Relaxed structures from a DFT study of interstitial H near the interface of SiO2 on Si(001) (model 2)

They can include metastable forms and reference structures, such as a clean host or a free molecule. Learned potentials proposed many of the starting structures, and made any amorphous part.

A periodic cell (H7O84Si167, charge -1), relaxed in r2SCAN:
258
Lattice="12.1738 0 0 0 12.1738 0 0.0833 -0.0539 29.9199" pbc="T T T"
H 0.019 8.207 0.094
Si 9.089 7.009 0.155
Si 4.054 5.235 0.537
Si 6.976 10.765 0.555
O 7.868 7.968 0.656
Si 0.913 0.415 0.837
O 8.653 5.62 0.873
Si 10.083 3.033 1.042
O 3.747 6.763 0.995
H 3.504 1.216 1.083
Si 0.066 4.11 1.062
Si 11.181 7.78 1.073
Si 4.883 1.761 1.186
O 2.014 11.419 1.154
Si 10.88 11.666 1.268
Si 7.307 8.854 1.929
O 2.968 9.091 1.874
Si 6.113 0.072 2.212
Si 8.735 4.615 2.161
Si 1.114 2.367 2.263
Si 4.684 3.777 2.296
Si 12.06 6.045 2.389
Si 3.506 7.62 2.362
Si 2.496 10.552 2.45
Si 9.904 1.19 2.47
Si 10.979 9.667 2.458
Si 6.712 4.283 3.458
Si 5.563 7.982 3.459
Si 7.911 0.677 3.618
Si 2.942 3.012 3.65
Si 9.02 9.193 3.612
Si 4.331 11.497 3.609
Si 1.772 6.666 3.676
Si 10.279 5.451 3.768
Si 0.619 10.223 3.825
Si 11.636 1.842 3.854
Si 6.116 6.118 4.858
Si 3.655 1.171 4.958
Si 7.284 2.501 4.952
Si 2.378 4.837 5.032
Si 9.64 7.34 5.011
Si 4.922 9.698 4.986
Si 8.479 11.004 4.999
Si 10.957 3.67 5.143
Si 0.038 12.125 5.106
Si 1.206 8.42 5.15
Si 5.473 1.836 6.326
Si 4.281 5.477 6.287
Si 1.879 0.569 6.408
Si 9.09 3.043 6.401
Si 7.849 6.695 6.37
Si 11.488 7.883 6.42
Si 3.09 9.086 6.385
Si 6.689 10.353 6.38
Si 10.325 11.549 6.385
Si 0.605 4.275 6.474
Si 6.081 0.011 7.715
Si 9.722 1.201 7.744
Si 4.868 3.659 7.703
Si 3.672 7.267 7.732
Si 7.274 8.524 7.744
Si 1.235 2.402 7.764
Si 8.487 4.875 7.751
Si 12.132 6.09 7.812
Si 10.927 9.731 7.763
Si 2.471 10.917 7.758
Si 7.907 0.58 9.096
Si 11.568 1.78 9.11
Si 3.056 3.037 9.109
Si 6.676 4.247 9.115
Si 10.307 5.458 9.147
Si 1.826 6.712 9.116
Si 5.46 7.912 9.118
Si 9.099 9.117 9.111
Si 0.61 10.33 9.104
Si 4.281 11.57 9.107
Si 3.658 1.201 10.487
Si 7.278 2.385 10.459
Si 10.933 3.597 10.463
Si 2.433 4.871 10.457
Si 6.091 6.096 10.47
Si 9.718 7.315 10.485
Si 1.217 8.533 10.502
Si 4.864 9.754 10.48
Si 8.516 10.943 10.482
Si 12.184 12.132 10.503
Si 9.107 2.953 11.814
Si 0.593 4.245 11.792
Si 4.267 5.478 11.816
Si 7.904 6.724 11.85
Si 6.688 10.363 11.839
Si 1.849 0.563 11.873
Si 5.476 1.786 11.866
Si 11.537 7.932 11.855
Si 3.038 9.182 11.862
Si 10.354 11.499 11.868
Si 1.24 2.436 13.148
Si 8.494 4.818 13.096
Si 12.117 6.064 13.139
Si 3.682 7.331 13.142
Si 9.704 1.129 13.216
Si 4.896 3.652 13.179
Si 7.342 8.594 13.219
Si 10.972 9.717 13.326
Si 2.425 10.941 13.349
Si 6.029 12.121 13.266
Si 1.8 6.73 14.389
Si 11.59 1.786 14.464
Si 3.076 3.034 14.51
Si 6.736 4.258 14.536
Si 10.266 5.412 14.475
Si 5.511 7.952 14.516
Si 7.864 0.507 14.608
Si 9.126 9.157 14.707
Si 0.595 10.34 14.771
Si 4.262 11.495 14.756
Si 2.537 4.976 15.71
Si 10.962 3.586 15.801
Si 6.344 6.194 15.824
Si 7.396 2.434 15.864
Si 9.397 7.104 15.874
Si 12.142 0.134 16.032
Si 3.662 1.277 15.972
Si 1.165 8.344 15.982
Si 4.858 9.561 16.126
Si 8.474 10.969 16.172
O 7.862 6.645 16.437
Si 0.602 4.478 16.974
Si 4.22 6.022 17.055
Si 11.485 7.291 17.13
Si 5.563 1.976 17.214
Si 9.342 2.581 17.216
Si 10.095 0.241 17.276
Si 3.216 8.221 17.318
Si 1.789 0.907 17.356
O 12.112 5.854 17.611
Si 6.738 9.94 17.571
O 5.308 3.316 18.101
H 2.162 11.95 18.244
O 6.039 0.829 18.254
Si 1.454 2.993 18.539
O 11.339 8.119 18.512
O 9.115 3.35 18.669
Si 4.272 4.392 18.733
O 3.027 8.548 18.921
O 2.886 3.602 19.053
Si 6.025 11.602 19.052
O 9.874 10.127 19.279
O 8.846 7.791 19.403
Si 7.296 8.354 19.363
Si 10.477 11.62 19.441
O 6.254 7.103 19.509
Si 10.247 8.596 19.583
O 4.541 11.411 19.68
O 0.473 2.892 19.822
O 12.055 11.629 19.864
O 4.886 4.926 20.125
Si 8.889 3.201 20.279
O 7.088 11.68 20.273
O 7.881 1.968 20.537
Si 2.972 8.343 20.537
H 7.111 9.177 20.58
O 9.657 0.084 20.684
Si 5.398 6.35 20.695
O 2.307 0.006 20.814
O 10.31 2.882 20.974
O 8.232 4.489 20.998
O 4.091 7.265 21.012
O 1.465 7.937 20.959
O 10.974 8.524 21.009
Si 3.66 11.298 21.032
Si 8.122 0.46 21.065
Si 11.887 2.712 21.234
Si 0.736 12.056 21.191
O 3.295 9.745 21.256
O 0.124 1.25 21.78
Si 0.065 7.852 21.772
O 11.861 6.299 21.907
O 6.358 6.015 21.954
O 0.15 3.772 22.342
O 0.638 10.917 22.303
O 4.508 11.805 22.297
Si 7.365 4.795 22.361
H 7.934 0.322 22.507
O 6.601 3.447 22.832
Si 12.14 5.204 23.055
O 0.133 8.586 23.221
O 8.357 5.246 23.572
Si 12.22 10.165 23.592
O 1.347 5.588 23.775
O 10.703 10.685 23.813
Si 4.585 0.06 23.86
O 4.964 1.617 23.893
O 3.776 4.403 23.998
O 10.936 5.256 24.111
Si 6.131 2.692 24.207
O 3.125 11.962 24.523
Si 9.499 4.77 24.633
O 5.686 11.364 24.647
O 9.579 3.151 24.714
Si 2.331 4.668 24.67
O 7.373 1.782 24.781
O 5.35 6.419 24.841
O 8.187 10.625 24.757
O 0.967 10.472 24.887
O 6.316 8.834 24.986
Si 9.704 11.076 25.032
O 9.693 0.517 25.222
O 1.419 3.397 25.18
O 5.751 3.776 25.319
Si 8.849 1.892 25.419
Si 4.619 5.045 25.42
Si 6.712 10.346 25.355
Si 2.381 10.95 25.535
Si 5.953 7.511 25.858
O 3.34 9.691 25.863
O 2.991 5.386 25.963
O 9.271 5.414 26.101
H 1.061 7.123 26.176
O 10.261 10.195 26.264
O 7.325 7.078 26.616
Si 1.517 2.769 26.671
O 0.505 1.486 26.801
O 2.989 2.182 26.985
O 8.76 2.217 27
O 5.069 5.307 27.046
O 4.894 7.956 27.005
O 6.696 10.533 26.988
O 2.088 11.602 26.982
H 3.742 2.706 27.284
Si 8.312 5.993 27.27
Si 3.746 9.024 27.298
Si 1.054 7.589 27.558
Si 11.036 9.953 27.647
Si 0.885 0.204 27.72
O 11.965 8.637 27.665
O 1.045 3.852 27.78
O 11.879 11.303 27.944
O 7.498 4.763 27.954
O 2.417 8.39 27.964
O 5.469 2.97 28.084
Si 5.901 4.55 28.133
O 5.577 0.332 28.241
O 4.409 10.128 28.309
Si 5.841 10.896 28.337
O 9.206 0.169 28.521
Si 8.855 1.75 28.523
O 9.172 6.714 28.464
O 0.915 6.33 28.602
O 9.889 9.825 28.81
Si 5.879 1.719 29.025
Si 1.314 4.808 29.041
O 1.256 0.763 29.201
O 7.465 1.895 29.334
O 9.908 2.646 29.361
O 2.877 4.696 29.542
O 5.511 5.14 29.604
Si 9.314 11.138 29.629

A periodic cell (H7O84Si167, charge +1), relaxed in r2SCAN:
258
Lattice="12.1738 0 0 0 12.1738 0 0.0833 -0.0539 29.9199" pbc="T T T"
H 12.149 8.095 0.019
Si 9.071 6.951 0.209
Si 7.01 10.752 0.553
Si 4.139 5.279 0.686
O 7.864 7.946 0.655
Si 0.937 0.413 0.817
O 8.601 5.577 0.92
H 3.524 1.243 1.107
Si 10.058 3.014 1.087
O 3.941 6.839 1.06
Si 11.176 7.744 1.086
O 2.046 11.427 1.138
Si 4.908 1.771 1.221
Si 0.021 4.11 1.211
Si 10.908 11.652 1.255
Si 7.326 8.842 1.946
O 2.998 9.111 1.875
Si 6.141 0.065 2.22
Si 8.736 4.597 2.231
Si 1.141 2.345 2.288
Si 4.74 3.767 2.376
Si 3.569 7.672 2.42
Si 11.016 9.658 2.447
Si 9.924 1.158 2.481
Si 12.069 6.07 2.467
Si 2.521 10.572 2.454
Si 6.745 4.277 3.538
Si 5.604 8.013 3.522
Si 7.933 0.666 3.636
Si 9.052 9.188 3.61
Si 4.354 11.503 3.622
Si 2.96 3.01 3.683
Si 1.818 6.682 3.697
Si 10.279 5.46 3.818
Si 0.648 10.226 3.825
Si 11.653 1.821 3.869
Si 6.138 6.129 4.902
Si 3.681 1.169 4.981
Si 7.313 2.481 4.994
Si 9.649 7.351 5.043
Si 4.949 9.725 5.026
Si 8.505 10.994 5.011
Si 2.397 4.844 5.053
Si 0.056 12.112 5.124
Si 10.977 3.659 5.159
Si 1.232 8.431 5.165
Si 4.298 5.48 6.312
Si 1.899 0.565 6.421
Si 5.492 1.832 6.354
Si 9.118 3.035 6.428
Si 7.866 6.705 6.406
Si 11.511 7.888 6.431
Si 3.11 9.095 6.406
Si 6.719 10.364 6.407
Si 10.344 11.543 6.401
Si 0.623 4.273 6.487
Si 6.105 0.013 7.742
Si 4.887 3.66 7.721
Si 3.685 7.272 7.749
Si 9.745 1.194 7.764
Si 1.255 2.4 7.773
Si 8.507 4.874 7.768
Si 12.147 6.09 7.82
Si 7.287 8.531 7.77
Si 10.945 9.729 7.779
Si 2.489 10.92 7.777
Si 7.928 0.585 9.117
Si 11.59 1.777 9.121
Si 3.072 3.036 9.119
Si 6.693 4.249 9.13
Si 1.839 6.713 9.124
Si 5.472 7.915 9.134
Si 9.117 9.119 9.126
Si 0.627 10.331 9.116
Si 4.3 11.569 9.123
Si 10.324 5.46 9.158
Si 3.673 1.2 10.495
Si 7.295 2.389 10.471
Si 10.948 3.597 10.468
Si 2.446 4.872 10.461
Si 6.103 6.098 10.481
Si 9.73 7.315 10.494
Si 1.23 8.532 10.509
Si 4.875 9.753 10.495
Si 8.532 10.942 10.493
Si 12.2 12.131 10.513
Si 9.123 2.959 11.82
Si 0.605 4.247 11.793
Si 4.276 5.48 11.822
Si 6.702 10.361 11.846
Si 1.865 0.559 11.878
Si 5.489 1.788 11.87
Si 7.915 6.727 11.857
Si 11.55 7.934 11.857
Si 3.048 9.18 11.87
Si 10.368 11.499 11.874
Si 1.253 2.435 13.14
Si 8.505 4.823 13.101
Si 12.125 6.066 13.136
Si 9.715 1.13 13.213
Si 4.907 3.654 13.178
Si 3.686 7.33 13.15
Si 7.353 8.594 13.227
Si 10.982 9.715 13.327
Si 6.037 12.12 13.265
Si 2.433 10.936 13.354
Si 1.799 6.731 14.391
Si 11.603 1.788 14.451
Si 3.085 3.031 14.501
Si 6.742 4.262 14.533
Si 10.275 5.425 14.474
Si 5.518 7.95 14.519
Si 7.871 0.511 14.599
Si 9.14 9.154 14.711
Si 0.601 10.336 14.771
Si 4.271 11.49 14.753
Si 2.542 4.969 15.697
Si 10.972 3.592 15.778
Si 6.354 6.194 15.825
Si 7.396 2.435 15.854
Si 9.403 7.105 15.888
Si 12.152 0.135 16.017
Si 3.67 1.273 15.959
Si 1.15 8.339 15.989
Si 4.856 9.558 16.125
Si 8.489 10.975 16.156
O 7.868 6.646 16.449
Si 0.61 4.467 16.955
Si 4.22 6.02 17.038
Si 10.1 0.268 17.242
Si 5.563 1.976 17.201
Si 9.35 2.594 17.18
Si 11.483 7.271 17.159
Si 1.8 0.892 17.341
Si 3.203 8.208 17.298
Si 6.751 9.944 17.545
O 12.128 5.835 17.615
O 5.305 3.314 18.092
H 2.167 11.937 18.234
O 6.021 0.835 18.259
Si 1.458 2.974 18.507
O 9.133 3.362 18.645
O 11.331 8.032 18.587
Si 4.257 4.385 18.705
O 2.975 8.505 18.91
Si 6.018 11.591 19.017
O 2.877 3.592 19.053
O 9.902 10.145 19.175
Si 7.266 8.386 19.362
Si 10.477 11.643 19.394
O 6.24 7.111 19.494
O 8.82 7.839 19.478
Si 10.231 8.631 19.58
O 4.521 11.352 19.615
O 0.47 2.869 19.798
O 12.049 11.656 19.858
O 4.868 4.916 20.11
Si 8.891 3.195 20.237
O 7.046 11.685 20.276
O 7.874 1.973 20.505
Si 2.935 8.313 20.514
Si 5.371 6.351 20.649
H 7.019 9.195 20.578
O 9.636 0.057 20.655
O 2.318 0.005 20.818
Si 8.107 0.46 21.026
O 10.297 2.86 20.966
O 8.248 4.495 20.973
O 4.06 7.247 21.012
O 1.439 7.9 20.995
O 10.963 8.677 21.023
Si 3.652 11.254 20.965
Si 11.877 2.694 21.192
O 3.241 9.721 21.23
Si 0.74 12.064 21.172
Si 12.182 7.897 21.736
O 0.145 1.26 21.796
O 11.691 6.356 21.792
O 6.309 6 21.936
O 4.555 11.71 22.221
O 0.109 3.804 22.293
Si 7.344 4.797 22.293
O 0.641 10.907 22.282
H 7.931 0.35 22.478
O 6.591 3.428 22.759
Si 11.974 5.244 22.904
O 0.097 8.571 23.245
O 8.263 5.245 23.564
Si 12.196 10.181 23.56
O 4.951 1.573 23.738
O 1.153 5.739 23.666
Si 4.579 0.009 23.754
O 10.691 10.732 23.78
O 10.838 5.297 24.036
Si 6.089 2.648 24.083
O 3.111 11.913 24.398
Si 9.419 4.799 24.606
O 5.666 11.401 24.645
O 9.535 3.186 24.715
O 8.172 10.662 24.744
O 7.3 1.88 24.853
O 0.941 10.457 24.878
O 5.624 6.352 24.96
O 6.314 8.884 24.951
Si 9.691 11.112 24.996
O 5.405 3.743 25.053
Si 1.646 5.346 25.118
O 3.217 5.343 25.12
O 9.646 0.552 25.198
H 0.757 7.426 25.296
Si 6.704 10.402 25.347
Si 8.817 1.929 25.434
Si 4.758 5.116 25.528
Si 2.369 10.976 25.471
O 0.936 4.042 25.708
Si 6.055 7.608 25.884
O 3.283 9.691 25.856
O 1.102 6.816 25.981
O 9.208 5.481 26.063
O 10.257 10.195 26.207
O 2.935 2.502 26.39
O 7.376 7.253 26.739
O 0.473 1.552 26.798
Si 1.417 2.883 26.776
O 4.838 7.902 26.915
O 2.141 11.742 26.874
O 8.784 2.237 27.015
H 3.662 2.534 27.024
O 6.66 10.534 26.979
O 4.752 5.167 27.136
Si 8.283 6.028 27.278
Si 3.735 9.01 27.262
O 11.966 8.537 27.461
Si 1.029 7.509 27.627
Si 11.058 9.924 27.564
Si 0.898 0.224 27.668
O 7.319 4.804 27.75
O 11.979 11.223 27.824
O 2.406 8.283 27.881
O 5.434 2.909 28.063
O 1.284 3.579 28.203
Si 5.79 4.495 28.166
O 5.495 0.295 28.262
O 4.398 10.062 28.298
Si 5.828 10.87 28.363
O 9.274 0.156 28.492
Si 8.876 1.728 28.532
O 0.922 6.166 28.485
O 9.167 6.594 28.515
O 9.969 9.8 28.762
Si 5.86 1.674 29.045
O 1.276 0.728 29.155
O 7.455 1.83 29.287
Si 1.34 4.754 29.29
O 9.881 2.655 29.39
O 5.517 5.11 29.622
Si 9.364 11.112 29.604
O 2.891 4.827 29.759

A periodic cell (H7O84Si167, charge +1), relaxed in r2SCAN:
258
Lattice="12.1738 0 0 0 12.1738 0 0.0833 -0.0539 29.9199" pbc="T T T"
H 12.098 8.178 0.042
Si 9.044 6.948 0.205
Si 7.024 10.756 0.561
Si 4.108 5.262 0.663
O 7.834 7.939 0.657
Si 0.93 0.421 0.816
O 8.582 5.574 0.922
O 3.88 6.817 1.047
H 3.519 1.241 1.113
Si 10.051 3.014 1.088
Si 11.146 7.755 1.086
O 2.04 11.431 1.125
Si 4.905 1.77 1.214
Si 0.014 4.098 1.215
Si 10.906 11.653 1.258
Si 7.31 8.842 1.947
O 2.987 9.111 1.871
Si 6.139 0.069 2.219
Si 8.726 4.594 2.231
Si 1.132 2.343 2.297
Si 4.737 3.769 2.363
Si 3.541 7.662 2.406
Si 2.509 10.574 2.442
Si 9.916 1.158 2.482
Si 12.051 6.072 2.455
Si 10.988 9.659 2.458
Si 6.736 4.277 3.536
Si 5.582 8.006 3.51
Si 7.926 0.668 3.639
Si 9.03 9.191 3.62
Si 4.345 11.504 3.614
Si 2.958 3.014 3.676
Si 1.796 6.683 3.693
Si 10.271 5.463 3.815
Si 0.635 10.228 3.818
Si 11.645 1.819 3.874
Si 6.128 6.131 4.897
Si 3.675 1.172 4.975
Si 7.306 2.483 4.994
Si 2.39 4.847 5.046
Si 9.639 7.353 5.043
Si 4.936 9.723 5.016
Si 8.49 10.997 5.017
Si 0.048 12.11 5.125
Si 10.97 3.662 5.156
Si 1.222 8.435 5.161
Si 4.29 5.483 6.309
Si 1.893 0.567 6.417
Si 5.485 1.833 6.353
Si 9.111 3.039 6.427
Si 7.856 6.707 6.404
Si 11.503 7.891 6.429
Si 3.102 9.097 6.401
Si 6.704 10.364 6.406
Si 10.336 11.543 6.402
Si 0.618 4.275 6.483
Si 6.097 0.015 7.742
Si 4.881 3.663 7.718
Si 3.681 7.276 7.746
Si 9.74 1.197 7.762
Si 1.251 2.403 7.77
Si 8.5 4.878 7.767
Si 12.144 6.093 7.816
Si 7.28 8.534 7.768
Si 10.94 9.73 7.779
Si 2.485 10.923 7.774
Si 7.924 0.587 9.114
Si 11.586 1.781 9.119
Si 3.068 3.039 9.118
Si 6.688 4.253 9.129
Si 1.835 6.716 9.121
Si 5.467 7.918 9.134
Si 9.111 9.121 9.124
Si 0.623 10.334 9.114
Si 4.294 11.571 9.124
Si 10.322 5.463 9.154
Si 3.671 1.204 10.495
Si 7.295 2.394 10.469
Si 10.948 3.602 10.466
Si 2.445 4.876 10.46
Si 6.1 6.102 10.482
Si 9.729 7.317 10.491
Si 1.229 8.536 10.507
Si 4.874 9.756 10.496
Si 8.531 10.947 10.491
Si 12.199 12.134 10.51
Si 9.123 2.965 11.82
Si 0.605 4.251 11.791
Si 4.274 5.484 11.824
Si 6.704 10.367 11.846
Si 1.863 0.563 11.876
Si 5.49 1.794 11.868
Si 7.916 6.728 11.855
Si 11.549 7.938 11.854
Si 3.047 9.182 11.87
Si 10.368 11.502 11.871
Si 1.256 2.441 13.138
Si 8.507 4.827 13.104
Si 12.127 6.071 13.134
Si 9.72 1.135 13.211
Si 4.912 3.658 13.18
Si 3.684 7.333 13.154
Si 7.359 8.598 13.223
Si 10.985 9.719 13.324
Si 6.043 12.129 13.264
Si 2.434 10.94 13.351
Si 11.608 1.793 14.449
Si 1.796 6.733 14.398
Si 3.09 3.034 14.499
Si 6.748 4.264 14.538
Si 10.28 5.43 14.477
Si 5.526 7.953 14.512
Si 7.879 0.522 14.6
Si 9.146 9.159 14.71
Si 4.274 11.501 14.745
Si 0.603 10.339 14.77
Si 2.545 4.968 15.699
Si 10.979 3.595 15.779
Si 6.36 6.2 15.823
Si 7.411 2.442 15.866
Si 9.407 7.111 15.891
Si 12.163 0.14 16.014
Si 3.677 1.279 15.959
Si 1.149 8.346 15.997
Si 4.865 9.569 16.107
Si 8.498 10.983 16.152
O 7.872 6.654 16.455
Si 0.618 4.457 16.961
Si 4.225 6.029 17.029
Si 10.109 0.284 17.232
Si 5.571 1.981 17.2
Si 9.367 2.607 17.195
Si 11.488 7.261 17.171
Si 1.812 0.891 17.345
Si 3.22 8.221 17.273
Si 6.752 9.962 17.536
O 12.14 5.828 17.62
O 5.322 3.335 18.07
H 2.186 11.935 18.235
O 6.01 0.858 18.286
Si 1.472 2.969 18.519
O 11.329 7.973 18.634
O 9.193 3.359 18.676
Si 4.268 4.393 18.692
O 3.02 8.541 18.891
O 2.897 3.59 19.043
Si 6.04 11.604 19.021
O 9.98 10.162 19.151
Si 7.241 8.407 19.358
Si 10.518 11.673 19.376
O 6.259 7.098 19.475
O 8.806 7.896 19.518
Si 10.231 8.648 19.576
O 4.555 11.343 19.645
O 0.523 2.863 19.842
O 12.096 11.703 19.835
O 4.877 4.914 20.101
Si 8.95 3.202 20.27
O 7.098 11.69 20.256
O 7.944 1.97 20.532
Si 2.991 8.326 20.483
Si 5.396 6.34 20.636
H 6.944 9.202 20.573
O 9.688 0.045 20.664
O 2.352 0.004 20.862
O 1.479 7.885 20.941
Si 8.155 0.45 21.032
O 10.358 2.899 21.017
O 8.281 4.494 20.996
O 4.091 7.253 20.994
O 10.982 8.686 21.034
Si 3.688 11.25 20.994
Si 11.938 2.712 21.243
O 3.242 9.719 21.241
Si 0.768 12.083 21.163
Si 12.204 7.821 21.584
O 0.179 1.257 21.834
O 11.72 6.312 21.752
O 6.325 5.991 21.923
O 0.609 10.865 22.228
O 4.595 11.682 22.25
O 0.207 3.818 22.342
Si 7.338 4.773 22.298
H 7.972 0.313 22.48
O 6.574 3.398 22.718
Si 11.994 5.246 22.944
O 0.142 8.551 23.202
O 8.203 5.205 23.606
Si 12.209 10.275 23.576
O 4.947 1.574 23.744
Si 4.606 0.006 23.78
O 1.054 5.922 23.753
O 10.688 10.707 23.786
H 0.532 7.941 23.863
O 10.765 5.293 23.959
Si 6.095 2.647 24.073
O 3.133 11.892 24.404
Si 9.395 4.771 24.614
O 9.554 3.16 24.713
O 5.703 11.425 24.677
O 7.315 1.869 24.821
O 8.187 10.608 24.77
O 5.566 6.369 24.946
O 0.985 10.444 24.852
O 5.451 3.759 25.039
O 3.198 5.253 24.958
O 6.269 8.892 24.954
Si 9.691 11.084 25.037
O 9.645 0.524 25.201
Si 1.629 5.453 25.201
Si 8.819 1.912 25.432
Si 6.707 10.386 25.374
Si 4.705 5.105 25.472
Si 2.405 10.978 25.508
O 0.93 4.037 25.595
Si 6.025 7.603 25.881
O 3.297 9.697 25.908
O 9.208 5.449 26.072
O 1.279 6.705 26.176
O 10.312 10.168 26.208
O 2.899 2.519 26.445
Si 1.367 2.942 26.735
O 7.381 7.249 26.681
O 0.443 1.586 26.795
O 2.124 11.781 26.867
O 8.774 2.225 27.008
O 4.85 7.901 26.954
O 6.683 10.521 27.001
H 3.604 2.605 27.097
O 4.671 5.146 27.087
Si 8.256 6.02 27.261
Si 3.735 8.998 27.322
O 12.021 8.535 27.491
Si 1.088 7.46 27.616
Si 11.112 9.896 27.582
Si 0.88 0.265 27.667
O 7.257 4.814 27.701
O 11.98 11.244 27.821
O 2.424 8.31 27.969
O 5.397 2.91 28.052
O 1.175 3.706 28.123
Si 5.728 4.504 28.121
O 5.513 0.296 28.254
O 4.42 10.069 28.329
Si 5.845 10.872 28.381
O 9.256 0.156 28.493
Si 8.865 1.73 28.533
O 9.117 6.582 28.513
O 0.902 6.272 28.707
O 9.987 9.803 28.756
Si 5.848 1.684 29.033
O 1.26 0.763 29.157
O 7.441 1.857 29.277
Si 1.305 4.788 29.301
O 9.873 2.651 29.391
O 5.472 5.13 29.577
Si 9.376 11.108 29.597
O 2.87 4.745 29.758
